Relaxed crystal structures

KPt2Sn (P63/mmc), relaxed in r2SCAN:
{"group": "P6_3/mmc", "cell": {"a": 4.593, "c": 11.825}, "sites": [["K", "2c", "1/3", "2/3", 0.25], ["Pt", "4f", "1/3", "2/3", 0.5288], ["Sn", "2a", 0, 0, 0]]}

KPt2Sn (Pmmn), relaxed in r2SCAN:
{"group": "Pmmn", "origin": 2, "cell": {"a": 4.39, "b": 5.517, "c": 8.1}, "sites": [["K", "2b", 0.25, 0.75, 0.434], ["Pt", "4e", 0.25, 0.006, 0.8225], ["Sn", "2a", 0.25, 0.25, 0.1082]]}

CsPt2Sn (P63/mmc), relaxed in r2SCAN:
{"group": "P6_3/mmc", "cell": {"a": 4.626, "c": 13.092}, "sites": [["Cs", "2c", "1/3", "2/3", 0.25], ["Pt", "4f", "1/3", "2/3", 0.5226], ["Sn", "2a", 0, 0, 0]]}

BaPt2Sn (P63/mmc), relaxed in r2SCAN:
{"group": "P6_3/mmc", "cell": {"a": 4.608, "c": 11.264}, "sites": [["Ba", "2c", "1/3", "2/3", 0.25], ["Pt", "4f", "1/3", "2/3", 0.5448], ["Sn", "2a", 0, 0, 0]]}

BaPd2Sn (P63/mmc), relaxed in r2SCAN:
{"group": "P6_3/mmc", "cell": {"a": 4.635, "c": 11.183}, "sites": [["Ba", "2c", "1/3", "2/3", 0.25], ["Pd", "4f", "1/3", "2/3", 0.5417], ["Sn", "2a", 0, 0, 0]]}

BaPd2Sn (Pmmn), relaxed in r2SCAN:
{"group": "Pmmn", "origin": 2, "cell": {"a": 4.667, "b": 7.296, "c": 6.106}, "sites": [["Ba", "2a", 0.25, 0.25, 0.1399], ["Pd", "4e", 0.25, 0.0575, 0.6159], ["Sn", "2b", 0.25, 0.75, 0.3672]]}

BaRh2Sn (P63/mmc), relaxed in r2SCAN:
{"group": "P6_3/mmc", "cell": {"a": 4.572, "c": 11.196}, "sites": [["Ba", "2c", "1/3", "2/3", 0.25], ["Rh", "4f", "1/3", "2/3", 0.5327], ["Sn", "2a", 0, 0, 0]]}

SrPd2Sn (P63/mmc), relaxed in r2SCAN:
{"group": "P6_3/mmc", "cell": {"a": 4.605, "c": 10.406}, "sites": [["Sr", "2c", "1/3", "2/3", 0.25], ["Pd", "4f", "1/3", "2/3", 0.5482], ["Sn", "2a", 0, 0, 0]]}

BaAu2Sn (P63/mmc), relaxed in r2SCAN:
{"group": "P6_3/mmc", "cell": {"a": 4.781, "c": 11.276}, "sites": [["Ba", "2c", "1/3", "2/3", 0.25], ["Au", "4f", "1/3", "2/3", 0.5631], ["Sn", "2a", 0, 0, 0]]}

BaPd2Sn (Pnma), relaxed in r2SCAN:
{"group": "Pnma", "cell": {"a": 7.859, "b": 4.533, "c": 11.336}, "sites": [["Ba", "4c", 0.1414, 0.25, 0.1361], ["Pd", "4c", 0.1549, 0.25, 0.8075], ["Pd", "4c", 0.2, 0.25, 0.4277], ["Sn", "4c", 0.4739, 0.25, 0.8918]]}

BaPd2Sn (Pnma), relaxed in r2SCAN:
{"group": "Pnma", "cell": {"a": 7.981, "b": 7.054, "c": 6.913}, "sites": [["Ba", "4c", 0.0039, 0.25, 0.1584], ["Pd", "8d", 0.1566, 0.0579, 0.5827], ["Sn", "4c", 0.3544, 0.25, 0.8437]]}

CsPt2Sn (Pmmn), relaxed in r2SCAN:
{"group": "Pmmn", "origin": 2, "cell": {"a": 4.531, "b": 7.531, "c": 7.04}, "sites": [["Cs", "2a", 0.25, 0.25, 0.1146], ["Pt", "4e", 0.25, 0.0658, 0.5852], ["Sn", "2b", 0.25, 0.75, 0.393]]}

KPt2Sn (Pmmn), relaxed in r2SCAN:
{"group": "Pmmn", "origin": 2, "cell": {"a": 4.518, "b": 7.386, "c": 6.36}, "sites": [["K", "2a", 0.25, 0.25, 0.1215], ["Pt", "4e", 0.25, 0.0629, 0.5987], ["Sn", "2b", 0.25, 0.75, 0.3711]]}

CsPd2Sn (Pmmn), relaxed in r2SCAN:
{"group": "Pmmn", "origin": 2, "cell": {"a": 4.511, "b": 7.422, "c": 7.129}, "sites": [["Cs", "2a", 0.25, 0.25, 0.121], ["Pd", "4e", 0.25, 0.0617, 0.5933], ["Sn", "2b", 0.25, 0.75, 0.3901]]}

BaPt2Sn (Pmmn), relaxed in r2SCAN:
{"group": "Pmmn", "origin": 2, "cell": {"a": 4.622, "b": 7.324, "c": 6.137}, "sites": [["Ba", "2a", 0.25, 0.25, 0.1336], ["Pt", "4e", 0.25, 0.0565, 0.6146], ["Sn", "2b", 0.25, 0.75, 0.367]]}

RaPd2Sn (Pmmn), relaxed in r2SCAN:
{"group": "Pmmn", "origin": 2, "cell": {"a": 4.668, "b": 7.363, "c": 6.304}, "sites": [["Ra", "2a", 0.25, 0.25, 0.1364], ["Pd", "4e", 0.25, 0.0584, 0.6118], ["Sn", "2b", 0.25, 0.75, 0.3759]]}
